Relaxed structures: P21/c Co2Al9(101) on Pnma TiSi(001)

1 cell of Co2Al9(101) on 3 of TiSi(001), with [010] along [100]; the film is strained by +4.6% and +0.1% in the plane and −1.3% along its normal. The learned potential PET-MAD placed the film on the substrate, for up to three pairs of terminations. DFT then relaxed up to 6 Å on each side of the interface, with the rest of the substrate held and the rest of the film rigid, and the same atoms of each slab alone.

The interface (45 Al, 10 Co, 30 Si and 30 Ti atoms), relaxed in r2SCAN+rVV10:
115
Lattice="0 6.4998 0 -10.8808 0 0 0 0 38.4" pbc="T T F"
Si -8.162 0.216 7.677
Si -4.535 0.216 7.677
Si -0.908 0.216 7.677
Ti -9.977 1.908 7.775
Ti -6.35 1.908 7.775
Ti -2.723 1.908 7.775
Si -8.163 3.554 8.601
Si -4.536 3.554 8.601
Si -0.909 3.554 8.601
Ti -9.976 5.382 8.836
Ti -6.349 5.382 8.836
Ti -2.722 5.382 8.836
Ti -8.162 1.163 10.124
Ti -4.535 1.163 10.124
Ti -0.908 1.163 10.124
Si -9.975 2.981 10.159
Si -6.348 2.981 10.159
Si -2.721 2.981 10.159
Si -9.975 6.213 11.235
Si -6.348 6.213 11.235
Si -2.721 6.213 11.235
Ti -8.161 4.403 11.284
Ti -4.534 4.403 11.284
Ti -0.907 4.403 11.284
Ti -9.974 2.107 12.572
Ti -6.347 2.107 12.572
Ti -2.72 2.107 12.572
Si -8.161 0.286 12.655
Si -4.534 0.286 12.655
Si -0.907 0.286 12.655
Si -8.161 3.536 13.705
Si -4.534 3.536 13.705
Si -0.907 3.536 13.705
Ti -2.721 5.335 13.748
Ti -9.966 5.342 13.766
Ti -6.349 5.355 13.803
Ti -0.899 1.147 15.014
Ti -8.154 1.145 15.09
Ti -4.565 1.147 15.069
Si -9.969 2.969 15.145
Si -2.727 2.959 15.125
Si -6.357 2.967 15.205
Si -9.944 6.183 16.144
Si -2.743 6.209 16.104
Si -6.356 6.201 16.242
Ti -4.527 4.391 16.315
Ti -0.929 4.384 16.272
Ti -8.172 4.366 16.368
Si -0.89 0.256 17.423
Ti -2.694 2.098 17.493
Si -8.183 0.26 17.63
Si -4.502 0.29 17.598
Ti -10.002 2.163 17.558
Ti -6.346 2.127 17.703
Ti -2.614 5.411 18.648
Si -4.396 3.519 18.743
Si -0.973 3.512 18.74
Ti -10.052 5.331 18.833
Si -8.163 3.517 18.877
Ti -6.293 5.476 18.9
Co -8.996 0.985 19.577
Al -0.84 1.192 19.615
Al -4.592 1.076 20.019
Co -2.745 2.789 20.19
Al -6.112 3.442 20.618
Al -9.832 2.928 20.652
Al -3.901 4.925 20.853
Al -7.161 1.145 20.973
Al -1.22 4.561 21.017
Al -8.168 5.144 21.221
Al -10.27 0.189 21.481
Al -2.385 0.73 21.603
Co -5.883 5.774 21.635
Co -10.201 4.429 22.469
Al -3.076 3.111 22.615
Al -0.418 2.221 22.962
Al -8.488 2.724 23.223
Al -5.956 3.981 23.166
Al -4.086 5.909 23.357
Al -6.812 0.425 23.583
Al -1.355 5.425 23.643
Al -9.484 6.367 23.919
Co -2.391 1.16 23.985
Al -4.592 1.92 24.442
Al -10.335 3.936 24.934
Co -6.76 2.681 24.956
Al -2.277 3.246 25.323
Al -7.73 4.938 25.271
Al -0.547 1.157 25.615
Al -5.053 4.401 25.672
Al -3.324 0.018 25.942
Al -8.753 1.674 25.962
Al -6.105 0.7 26.295
Co -9.738 5.946 26.314
Al -1.052 5.167 26.72
Al -6.924 3.135 27.308
Co -3.227 4.409 27.262
Al -4.232 2.203 27.554
Al -9.681 3.77 27.64
Al -1.505 2.701 27.948
Al -7.969 5.94 27.925
Al -10.671 0.605 28.202
Al -5.186 5.463 28.287
Al -2.543 6.356 28.611
Co -6.211 1.173 28.769
Al -8.369 1.915 29.275
Co -10.546 2.623 29.641
Al -3.387 3.936 29.709
Al -6.105 3.435 29.88
Al -0.764 4.749 29.932
Al -4.295 1.239 30.154
Al -8.964 4.421 30.268
Al -6.962 6.136 30.431
Al -1.704 1.76 30.512
Al -10.113 0.44 30.806

The strained slab of P21/c Co2Al9(101) alone (45 Al and 10 Co atoms), relaxed in r2SCAN+rVV10:
55
Lattice="0 6.4998 0 -10.8808 0 0 0 0 25.6" pbc="T T F"
Co -9.451 1.068 7.21
Al -0.83 1.829 7.184
Co -2.975 2.802 8.006
Al -5.697 3.602 8.1
Al -3.663 5.117 8.302
Al -7.368 1.229 8.466
Al -4.71 1.24 8.495
Al -9.509 2.876 8.486
Al -1.207 4.216 8.661
Al -10.48 0.035 8.943
Al -2.202 0.8 9.22
Co -5.832 5.814 9.242
Al -8.072 5.215 9.394
Co -10.19 4.392 10.131
Al -3.138 3.137 10.303
Al -0.363 2.162 10.664
Al -5.887 3.939 10.764
Al -4.05 5.952 10.924
Al -8.461 2.68 10.956
Al -6.79 0.491 11.18
Al -1.361 5.398 11.242
Al -9.531 6.392 11.525
Co -2.366 1.14 11.654
Al -4.561 1.894 12.126
Co -6.721 2.668 12.604
Al -10.328 3.935 12.596
Al -7.713 4.918 12.908
Al -2.26 3.226 12.959
Al -0.529 1.137 13.252
Al -5.036 4.382 13.309
Al -8.736 1.655 13.599
Al -3.306 6.498 13.579
Al -6.088 0.68 13.932
Co -9.721 5.926 13.951
Al -1.035 5.147 14.357
Al -6.906 3.115 14.945
Co -3.209 4.39 14.899
Al -4.214 2.183 15.19
Al -9.664 3.75 15.277
Al -1.488 2.681 15.585
Al -7.951 5.92 15.562
Al -10.653 0.585 15.839
Al -5.168 5.444 15.923
Al -2.525 6.337 16.248
Co -6.194 1.153 16.406
Al -8.352 1.896 16.912
Co -10.528 2.603 17.278
Al -3.37 3.916 17.346
Al -6.088 3.416 17.517
Al -0.746 4.729 17.569
Al -4.277 1.22 17.791
Al -8.946 4.401 17.904
Al -1.686 1.741 18.149
Al -6.945 6.117 18.067
Al -10.096 0.42 18.442

The interface (45 Al, 10 Co, 30 Si and 30 Ti atoms), relaxed in r2SCAN+rVV10:
115
Lattice="0 6.4998 0 -10.8808 0 0 0 0 38.4" pbc="T T F"
Si -8.162 0.216 7.675
Si -4.535 0.216 7.675
Si -0.908 0.216 7.675
Ti -9.977 1.908 7.773
Ti -6.35 1.908 7.773
Ti -2.723 1.908 7.773
Si -8.163 3.554 8.599
Si -4.536 3.554 8.599
Si -0.909 3.554 8.599
Ti -9.976 5.382 8.834
Ti -6.349 5.382 8.834
Ti -2.722 5.382 8.834
Ti -8.162 1.163 10.122
Ti -4.535 1.163 10.122
Ti -0.908 1.163 10.122
Si -9.975 2.981 10.157
Si -6.348 2.981 10.157
Si -2.721 2.981 10.157
Si -9.975 6.213 11.233
Si -6.348 6.213 11.233
Si -2.721 6.213 11.233
Ti -8.161 4.403 11.282
Ti -4.534 4.403 11.282
Ti -0.907 4.403 11.282
Ti -9.974 2.107 12.57
Ti -6.347 2.107 12.57
Ti -2.72 2.107 12.57
Si -8.161 0.286 12.653
Si -4.534 0.286 12.653
Si -0.907 0.286 12.653
Si -8.161 3.536 13.703
Si -4.534 3.536 13.703
Si -0.907 3.536 13.703
Ti -6.345 5.346 13.774
Ti -2.723 5.35 13.777
Ti -9.975 5.351 13.769
Ti -8.165 1.152 15.048
Ti -4.529 1.139 15.066
Ti -0.917 1.156 15.056
Si -9.975 2.969 15.138
Si -6.345 2.964 15.169
Si -2.727 2.969 15.158
Si -9.989 6.234 16.159
Si -6.362 6.218 16.168
Si -2.697 6.205 16.18
Ti -8.178 4.417 16.261
Ti -4.53 4.383 16.317
Ti -0.903 4.387 16.285
Si -4.525 0.216 17.548
Ti -9.954 2.121 17.538
Si -8.169 0.314 17.578
Si -0.906 0.319 17.615
Ti -6.326 2.138 17.624
Ti -2.775 2.112 17.582
Ti -9.947 5.329 18.643
Si -8.161 3.503 18.676
Si -0.87 3.468 18.707
Si -4.529 3.591 18.831
Ti -2.646 5.336 18.776
Ti -6.425 5.379 18.752
Co -0.963 1.229 19.659
Al -4.87 1.168 19.771
Al -7.796 1.094 20.006
Al -2.627 2.774 20.313
Al -10.014 2.6 20.36
Al -6.277 3.273 20.791
Al -8.524 4.833 20.862
Al -0.354 5.703 20.937
Co -4.089 4.497 21.058
Al -2.918 0.145 21.173
Al -6.08 5.861 21.259
Co -8.312 2.655 22.03
Al -0.922 1.642 22.127
Al -9.239 0.474 22.467
Al -4.087 2.4 22.486
Al -2.134 4.329 22.685
Al -6.529 1.321 22.866
Al -10.294 3.812 23.046
Al -4.757 5.306 23.285
Al -7.574 4.682 23.353
Co -0.448 6.035 23.395
Al -2.599 0.381 23.961
Co -4.777 1.135 24.445
Al -8.462 2.322 24.45
Al -0.348 1.666 24.781
Al -5.785 3.334 24.857
Al -3.108 2.821 25.144
Al -9.483 6.077 25.087
Al -1.365 4.937 25.434
Al -6.798 0.105 25.476
Co -7.781 4.368 25.794
Al -4.15 5.618 25.768
Al -9.98 3.583 26.216
Co -1.291 2.819 26.733
Al -4.937 1.575 26.776
Al -2.274 0.612 27.072
Al -7.747 2.216 27.104
Al -5.994 4.353 27.405
Al -10.451 1.137 27.451
Al -8.717 5.537 27.675
Al -3.267 3.861 27.788
Al -0.609 4.79 28.041
Co -4.285 6.084 28.21
Al -6.452 0.385 28.64
Co -8.632 1.073 29.094
Al -1.395 2.365 29.22
Al -4.237 1.811 29.387
Al -9.692 3.222 29.592
Al -7.043 2.811 29.718
Al -2.342 6.189 29.687
Al -10.552 0.036 30.005
Al -5.262 4.785 30.025
Co -0.779 4.461 30.309
Al -8.059 5.412 30.279
Al -2.966 3.806 30.808

The strained slab of P21/c Co2Al9(101) alone (45 Al and 10 Co atoms), relaxed in r2SCAN+rVV10:
55
Lattice="0 6.4998 0 -10.8808 0 0 0 0 24" pbc="T T F"
Co -1.307 1.457 6.522
Al -3.684 2.156 6.624
Al -1.651 3.746 6.786
Al -7.706 0.996 6.99
Al -10.107 2.413 7.03
Al -2.801 6.218 6.985
Al -5.427 6.205 7.141
Al -0.167 6.038 7.445
Al -8.583 4.936 7.532
Co -3.942 4.327 7.742
Al -6.127 3.571 7.897
Co -8.269 2.799 8.557
Al -1.242 1.658 8.794
Al -9.296 0.615 9.221
Al -3.963 2.459 9.289
Al -6.542 1.158 9.437
Al -2.125 4.475 9.374
Al -10.344 3.854 9.594
Al -4.869 5.415 9.741
Al -7.591 4.824 10.032
Co -0.435 6.108 10.088
Al -2.625 0.354 10.637
Co -4.805 1.125 11.074
Al -8.414 2.417 11.061
Al -0.335 1.716 11.389
Al -5.78 3.374 11.424
Al -9.484 6.086 11.726
Al -3.11 2.831 11.783
Al -6.8 0.115 12.116
Al -1.366 4.947 12.073
Co -7.782 4.378 12.433
Al -4.152 5.628 12.408
Al -9.982 3.593 12.856
Al -4.939 1.584 13.415
Co -1.292 2.829 13.373
Al -2.275 0.622 13.712
Al -7.749 2.226 13.743
Al -5.995 4.363 14.045
Al -10.453 1.147 14.09
Al -8.719 5.547 14.314
Al -3.268 3.871 14.428
Al -0.61 4.8 14.68
Co -4.286 6.094 14.849
Al -6.453 0.394 15.28
Co -8.634 1.083 15.733
Al -1.397 2.375 15.859
Al -4.238 1.821 16.026
Al -9.694 3.232 16.231
Al -2.344 6.199 16.327
Al -7.044 2.821 16.357
Al -10.553 0.046 16.644
Al -5.263 4.795 16.664
Co -0.78 4.47 16.949
Al -8.06 5.422 16.918
Al -2.967 3.816 17.447

The interface (45 Al, 10 Co, 30 Si and 30 Ti atoms), relaxed in r2SCAN+rVV10:
115
Lattice="0 6.4998 0 -10.8808 0 0 0 0 36" pbc="T T F"
Si -8.162 0.216 6.554
Si -4.535 0.216 6.554
Si -0.908 0.216 6.554
Ti -9.977 1.908 6.652
Ti -6.35 1.908 6.652
Ti -2.723 1.908 6.652
Si -8.163 3.554 7.479
Si -4.536 3.554 7.479
Si -0.909 3.554 7.479
Ti -9.976 5.382 7.714
Ti -6.349 5.382 7.714
Ti -2.722 5.382 7.714
Ti -8.162 1.163 9.002
Ti -4.535 1.163 9.002
Ti -0.908 1.163 9.002
Si -9.975 2.981 9.037
Si -6.348 2.981 9.037
Si -2.721 2.981 9.037
Si -9.975 6.213 10.113
Si -6.348 6.213 10.113
Si -2.721 6.213 10.113
Ti -8.161 4.403 10.162
Ti -4.534 4.403 10.162
Ti -0.907 4.403 10.162
Ti -9.974 2.107 11.449
Ti -6.347 2.107 11.449
Ti -2.72 2.107 11.449
Si -8.161 0.286 11.532
Si -4.534 0.286 11.532
Si -0.907 0.286 11.532
Si -8.161 3.536 12.582
Si -4.534 3.536 12.582
Si -0.907 3.536 12.582
Ti -9.974 5.333 12.619
Ti -6.34 5.348 12.656
Ti -2.727 5.357 12.678
Ti -8.137 1.143 13.907
Ti -0.934 1.151 13.929
Ti -4.53 1.143 13.966
Si -9.974 2.962 13.989
Si -6.335 2.965 14.055
Si -2.732 2.969 14.067
Si -9.989 6.207 14.965
Si -6.3 6.201 15.068
Si -2.745 6.223 15.112
Ti -8.168 4.382 15.16
Ti -4.532 4.399 15.215
Ti -0.903 4.395 15.154
Si -8.148 0.248 16.33
Ti -9.958 2.087 16.334
Si -0.886 0.292 16.442
Ti -6.362 2.146 16.507
Si -4.563 0.296 16.622
Ti -2.742 2.138 16.55
Ti -9.924 5.367 17.474
Si -8.251 3.497 17.597
Si -0.806 3.469 17.56
Si -4.542 3.597 17.673
Ti -2.647 5.397 17.704
Ti -6.43 5.385 17.798
Al -8.246 1.175 18.506
Al -1.141 1.052 18.847
Co -10.066 2.757 19.023
Al -3.955 0.95 19.25
Al -6.273 2.868 19.366
Al -2.627 3.281 19.373
Al -0.42 4.864 19.634
Al -8.596 4.591 19.819
Al -4.614 4.978 20.14
Al -6.622 0.203 20.23
Co -2.416 5.786 20.31
Al -9.874 0.662 20.386
Co -6.704 4.397 21.201
Al -10.482 3.095 21.395
Al -7.865 2.204 21.584
Al -5.039 2.634 21.896
Al -2.495 3.961 21.874
Al -0.648 5.871 22.107
Al -3.345 0.424 22.227
Al -8.746 5.392 22.424
Co -9.802 1.113 22.729
Al -5.972 6.259 22.667
Al -1.123 1.87 23.187
Co -3.296 2.619 23.626
Al -6.837 3.849 23.643
Al -9.688 3.19 24.025
Al -4.214 4.884 24.071
Al -7.958 1.101 24.318
Al -1.583 4.345 24.374
Al -5.273 1.621 24.633
Al -10.745 6.469 24.658
Al -2.613 0.682 25.006
Co -6.251 5.885 25.021
Al -8.444 5.115 25.423
Al -3.468 3.055 26.041
Co -10.626 4.388 25.994
Al -6.185 3.686 26.35
Al -0.721 2.147 26.454
Al -4.498 5.907 26.63
Al -8.937 2.717 26.684
Al -7.064 0.742 26.779
Al -1.75 5.384 26.868
Al -9.832 6.437 27.255
Co -2.764 1.058 27.521
Al -4.904 1.822 28.18
Co -7.099 2.57 28.352
Al -2.518 3.217 28.579
Al -0.003 4.251 28.585
Al -5.573 4.447 28.913
Al -0.893 0.753 29.014
Al -8.246 4.5 28.951
Al -3.343 5.827 29.078
Al -9.351 2.006 29.291
Al -7.311 0.39 29.432
Co -9.718 6.205 29.525

The strained slab of P21/c Co2Al9(101) alone (45 Al and 10 Co atoms), relaxed in r2SCAN+rVV10:
55
Lattice="0 6.4998 0 -10.8808 0 0 0 0 25.6" pbc="T T F"
Al -8.42 1.988 7.156
Co -10.495 2.794 7.969
Al -2.208 3.534 8.05
Al -1.266 1.131 8.227
Al -0.235 5.096 8.236
Al -6.111 2.617 8.35
Al -3.878 1.179 8.601
Al -8.665 4.279 8.579
Al -7.001 0.027 8.892
Al -9.668 0.756 9.13
Co -2.392 5.773 9.147
Al -4.597 5.078 9.3
Co -6.719 4.336 9.995
Al -10.523 3.123 10.254
Al -7.773 2.137 10.572
Al -2.432 3.942 10.715
Al -5.006 2.622 10.868
Al -0.591 5.925 10.852
Al -3.308 0.386 11.175
Al -8.774 5.338 11.192
Al -6.032 6.317 11.442
Co -9.76 1.095 11.57
Al -1.071 1.851 12.084
Co -3.238 2.622 12.507
Al -6.838 3.887 12.507
Al -9.66 3.175 12.875
Al -4.223 4.865 12.891
Al -7.93 1.086 13.168
Al -1.555 4.331 13.225
Al -5.245 1.607 13.483
Al -10.717 6.454 13.508
Al -2.584 0.668 13.856
Co -6.223 5.871 13.872
Al -8.415 5.101 14.273
Co -10.598 4.373 14.844
Al -3.44 3.041 14.891
Al -6.157 3.672 15.2
Al -0.692 2.132 15.304
Al -8.908 2.703 15.534
Al -4.47 5.892 15.48
Al -7.035 0.728 15.629
Al -1.722 5.37 15.718
Al -9.804 6.423 16.105
Co -2.735 1.043 16.371
Al -4.875 1.808 17.03
Co -7.071 2.555 17.203
Al -2.49 3.203 17.429
Al -10.856 4.237 17.435
Al -5.545 4.433 17.763
Al -8.217 4.486 17.801
Al -0.865 0.739 17.864
Al -3.315 5.813 17.928
Al -9.323 1.992 18.141
Al -7.283 0.376 18.282
Co -9.69 6.191 18.375
